Relaxed structures: Pm-3m NdCd(111) on C2/m TaSb2(10-1)

4 cells of NdCd(111) on 3 of TaSb2(10-1), with [1-21] along [101]; the film is strained by +1.9% and +0.1% in the plane and −0.7% along its normal. The learned potential PET-MAD placed the film on the substrate, for up to three pairs of terminations. DFT then relaxed up to 6 Å on each side of the interface, with the rest of the substrate held and the rest of the film rigid, and the same atoms of each slab alone.

The interface (24 Cd, 24 Nd, 36 Sb and 18 Ta atoms), relaxed in r2SCAN+rVV10:
102
Lattice="0 9.3698 0 -11.0156 0 0 0 0 38.4" pbc="T T F"
Sb -9.179 2.496 7.051
Sb -5.508 2.496 7.051
Sb -1.836 2.496 7.051
Sb -9.177 6.29 7.548
Sb -5.505 6.29 7.548
Sb -1.834 6.29 7.548
Ta -7.346 4.343 8.479
Ta -3.674 4.343 8.479
Ta -0.002 4.343 8.479
Ta -7.343 1.392 9.031
Ta -3.672 1.392 9.031
Ta 0 1.392 9.031
Sb -9.175 8.525 9.329
Sb -5.503 8.525 9.329
Sb -1.832 8.525 9.329
Sb -9.18 3.136 10.35
Sb -5.509 3.136 10.35
Sb -1.837 3.136 10.35
Sb -7.345 5.812 10.918
Sb -3.673 5.812 10.918
Sb -0.001 5.812 10.918
Sb -11.014 0.313 11.649
Sb -7.343 0.313 11.649
Sb -3.671 0.313 11.649
Ta -9.18 7.598 12.238
Ta -5.508 7.598 12.238
Ta -1.836 7.598 12.238
Ta -9.174 4.605 12.897
Ta -5.514 4.597 12.901
Ta -1.841 4.604 12.911
Sb -7.346 2.483 13.43
Sb -3.67 2.51 13.44
Sb -0.001 2.524 13.427
Sb -7.345 6.412 14.194
Sb -3.671 6.41 14.201
Sb 0 6.42 14.22
Sb -5.508 9.073 14.748
Sb -9.211 9.051 14.761
Sb -1.779 9.066 14.759
Sb -9.134 3.65 15.709
Sb -5.58 3.664 15.708
Sb -1.864 3.62 15.782
Ta -10.979 1.462 16.01
Ta -3.706 1.454 16.035
Ta -7.33 1.469 16.081
Ta -7.381 7.99 16.64
Ta -3.583 7.985 16.639
Ta -0.013 7.886 16.805
Sb -9.087 5.969 17.749
Sb -5.489 6.213 17.707
Sb -1.837 5.932 17.941
Sb -9.244 0.496 18.044
Sb -1.75 0.646 18.014
Sb -5.479 0.466 18.148
Nd -10.813 3.439 18.596
Nd -4.173 3.502 18.564
Nd -3.292 7.98 19.745
Nd -7.545 7.866 19.762
Cd -10.9 6.747 20.112
Cd -7.943 2.002 20.334
Cd -2.316 1.886 20.648
Cd -5.331 5.831 20.656
Nd -10.631 0.318 21.15
Nd -8.38 4.981 21.351
Nd -2.242 4.974 21.415
Nd -5.267 0.641 21.497
Cd -10.817 3.244 22.492
Cd -5.32 3.647 22.512
Cd -2.37 8.331 22.665
Cd -8.077 8.235 22.755
Nd -8.015 1.989 23.629
Nd -10.768 6.657 23.582
Nd -5.229 6.728 23.619
Nd -2.529 1.989 23.759
Cd -10.768 0.429 24.692
Cd -5.26 0.429 24.692
Cd -8.014 5.114 24.692
Cd -2.506 5.114 24.692
Nd -10.768 3.553 25.788
Nd -5.26 3.553 25.788
Nd -8.014 8.238 25.788
Nd -2.506 8.238 25.788
Cd -8.015 2.002 27.005
Cd -2.508 2.002 27.005
Cd -10.769 6.687 27.005
Cd -5.261 6.687 27.005
Nd -10.774 0.463 28.02
Nd -5.266 0.463 28.02
Nd -8.02 5.148 28.02
Nd -2.512 5.148 28.02
Cd -10.777 3.604 29.402
Cd -5.269 3.604 29.402
Cd -8.023 8.289 29.402
Cd -2.516 8.289 29.402
Nd -8.02 2.062 30.34
Nd -2.512 2.062 30.34
Nd -10.774 6.747 30.34
Nd -5.266 6.747 30.34
Cd -10.77 0.529 31.173
Cd -5.262 0.529 31.173
Cd -8.016 5.214 31.173
Cd -2.508 5.214 31.173

The strained slab of Pm-3m NdCd(111) alone (24 Cd and 24 Nd atoms), relaxed in r2SCAN+rVV10:
48
Lattice="0 9.3698 0 -11.0156 0 0 0 0 25.6" pbc="T T F"
Nd -2.462 8.042 7.033
Nd -8.017 8.051 7.03
Nd -10.754 3.405 7.064
Nd -5.245 3.439 7.088
Cd -8.002 1.803 7.902
Cd -2.486 1.799 7.897
Cd -10.747 6.516 7.992
Cd -5.243 6.556 7.978
Nd -10.751 0.344 9.096
Nd -5.242 0.356 9.093
Nd -7.99 4.968 9.092
Nd -2.495 4.967 9.092
Cd -10.749 3.492 10.223
Cd -5.243 3.489 10.24
Cd -7.988 8.129 10.178
Cd -2.497 8.13 10.181
Nd -7.998 1.906 11.28
Nd -2.486 1.908 11.278
Nd -10.75 6.625 11.293
Nd -5.241 6.62 11.297
Cd -10.749 0.39 12.34
Cd -5.241 0.39 12.34
Cd -7.995 5.075 12.34
Cd -2.487 5.075 12.34
Nd -10.749 3.513 13.436
Nd -5.241 3.513 13.436
Nd -7.995 8.198 13.436
Nd -2.487 8.198 13.436
Cd -7.996 1.963 14.652
Cd -2.489 1.963 14.652
Cd -10.75 6.647 14.652
Cd -5.242 6.647 14.652
Nd -10.754 0.423 15.667
Nd -5.247 0.423 15.667
Nd -8.001 5.108 15.667
Nd -2.493 5.108 15.667
Cd -10.758 3.564 17.049
Cd -5.25 3.564 17.049
Cd -8.004 8.249 17.049
Cd -2.497 8.249 17.049
Nd -8.001 2.022 17.988
Nd -2.493 2.022 17.988
Nd -10.755 6.707 17.988
Nd -5.247 6.707 17.988
Cd -10.751 0.489 18.82
Cd -5.243 0.489 18.82
Cd -7.997 5.174 18.82
Cd -2.489 5.174 18.82

The interface (24 Cd, 24 Nd, 36 Sb and 18 Ta atoms), relaxed in r2SCAN+rVV10:
102
Lattice="0 9.3698 0 -11.0156 0 0 0 0 38.4" pbc="T T F"
Sb -9.179 2.496 6.843
Sb -5.508 2.496 6.843
Sb -1.836 2.496 6.843
Sb -9.177 6.29 7.34
Sb -5.505 6.29 7.34
Sb -1.834 6.29 7.34
Ta -7.346 4.343 8.27
Ta -3.674 4.343 8.27
Ta -0.002 4.343 8.27
Ta -7.343 1.392 8.822
Ta -3.672 1.392 8.822
Ta 0 1.392 8.822
Sb -9.175 8.525 9.12
Sb -5.503 8.525 9.12
Sb -1.832 8.525 9.12
Sb -9.18 3.136 10.141
Sb -5.509 3.136 10.141
Sb -1.837 3.136 10.141
Sb -7.345 5.812 10.709
Sb -3.673 5.812 10.709
Sb -0.001 5.812 10.709
Sb -11.014 0.313 11.44
Sb -7.343 0.313 11.44
Sb -3.671 0.313 11.44
Ta -9.18 7.598 12.03
Ta -5.508 7.598 12.03
Ta -1.836 7.598 12.03
Ta -9.172 4.586 12.695
Ta -5.516 4.596 12.7
Ta -1.835 4.596 12.697
Sb -3.669 2.512 13.231
Sb -0.023 2.498 13.237
Sb -7.329 2.476 13.26
Sb -7.345 6.424 13.969
Sb -3.661 6.413 13.995
Sb -0.003 6.414 13.986
Sb -1.835 9.08 14.532
Sb -9.174 9.045 14.583
Sb -5.516 9.029 14.572
Sb -9.158 3.622 15.482
Sb -5.561 3.662 15.539
Sb -1.836 3.65 15.59
Ta -3.756 1.467 15.823
Ta -7.342 1.424 15.939
Ta -10.978 1.454 15.858
Ta -7.352 7.888 16.501
Ta -3.575 7.919 16.499
Ta -0.054 7.915 16.488
Sb -9.136 5.874 17.206
Sb -5.44 5.949 17.308
Sb -1.889 0.675 17.648
Sb -1.739 5.973 17.643
Sb -5.449 0.271 17.815
Sb -9.278 0.329 17.933
Cd -3.915 2.515 19.139
Cd -8.917 3.777 19.276
Cd -6.95 7.196 19.487
Cd -2.045 8.186 19.611
Nd -10.207 6.75 19.912
Nd -3.872 5.711 19.997
Nd -0.586 1.844 20.116
Nd -7.126 1.268 20.204
Cd -4.243 9.139 21.248
Cd -6.79 4.675 21.268
Cd -1.24 4.68 21.576
Cd -9.608 9.317 21.672
Nd -4.11 2.971 22.41
Nd -9.456 3.259 22.494
Nd -6.828 7.659 22.6
Nd -1.45 7.881 22.621
Cd -1.26 1.65 23.53
Cd -4.074 6.127 23.508
Cd -9.677 6.309 23.495
Cd -6.859 1.502 23.63
Nd -9.602 0.013 24.68
Nd -4.094 0.013 24.68
Nd -6.848 4.698 24.68
Nd -1.341 4.698 24.68
Cd -9.602 3.136 25.776
Cd -4.094 3.136 25.776
Cd -6.848 7.821 25.776
Cd -1.341 7.821 25.776
Nd -6.853 1.594 26.935
Nd -1.345 1.594 26.935
Nd -9.607 6.279 26.935
Nd -4.099 6.279 26.935
Cd -9.605 0.041 28.108
Cd -4.097 0.041 28.108
Cd -6.851 4.725 28.108
Cd -1.343 4.725 28.108
Nd -9.605 3.183 29.211
Nd -4.098 3.183 29.211
Nd -6.852 7.867 29.211
Nd -1.344 7.867 29.211
Cd -6.852 1.641 30.301
Cd -1.344 1.641 30.301
Cd -9.605 6.326 30.301
Cd -4.098 6.326 30.301
Nd -9.607 0.095 31.335
Nd -4.099 0.095 31.335
Nd -6.853 4.78 31.335
Nd -1.345 4.78 31.335

The strained slab of Pm-3m NdCd(111) alone (24 Cd and 24 Nd atoms), relaxed in r2SCAN+rVV10:
48
Lattice="0 9.3698 0 -11.0156 0 0 0 0 25.6" pbc="T T F"
Cd -9.578 3.071 6.936
Cd -4.07 3.071 6.936
Cd -6.824 7.755 6.936
Cd -1.316 7.755 6.936
Nd -6.823 1.534 7.868
Nd -1.315 1.534 7.868
Nd -9.577 6.219 7.868
Nd -4.069 6.219 7.868
Cd -6.823 4.674 8.749
Cd -1.316 4.674 8.749
Cd -9.577 9.359 8.749
Cd -4.069 9.359 8.749
Nd -9.576 3.122 10.017
Nd -4.069 3.122 10.017
Nd -6.823 7.807 10.017
Nd -1.315 7.807 10.017
Cd -6.822 1.579 11.104
Cd -1.315 1.579 11.104
Cd -9.576 6.264 11.104
Cd -4.069 6.264 11.104
Nd -9.576 0.029 12.16
Nd -4.068 0.029 12.16
Nd -6.822 4.714 12.16
Nd -1.314 4.714 12.16
Cd -9.576 3.153 13.256
Cd -4.068 3.153 13.256
Cd -6.822 7.837 13.256
Cd -1.314 7.837 13.256
Nd -6.827 1.611 14.415
Nd -1.319 1.611 14.415
Nd -9.581 6.296 14.415
Nd -4.073 6.296 14.415
Cd -9.579 0.057 15.588
Cd -4.071 0.057 15.588
Cd -6.825 4.742 15.588
Cd -1.317 4.742 15.588
Nd -9.579 3.199 16.691
Nd -4.072 3.199 16.691
Nd -6.825 7.884 16.691
Nd -1.318 7.884 16.691
Cd -6.825 1.657 17.781
Cd -1.318 1.657 17.781
Cd -9.579 6.342 17.781
Cd -4.072 6.342 17.781
Nd -9.58 0.111 18.815
Nd -4.072 0.111 18.815
Nd -6.826 4.796 18.815
Nd -1.319 4.796 18.815
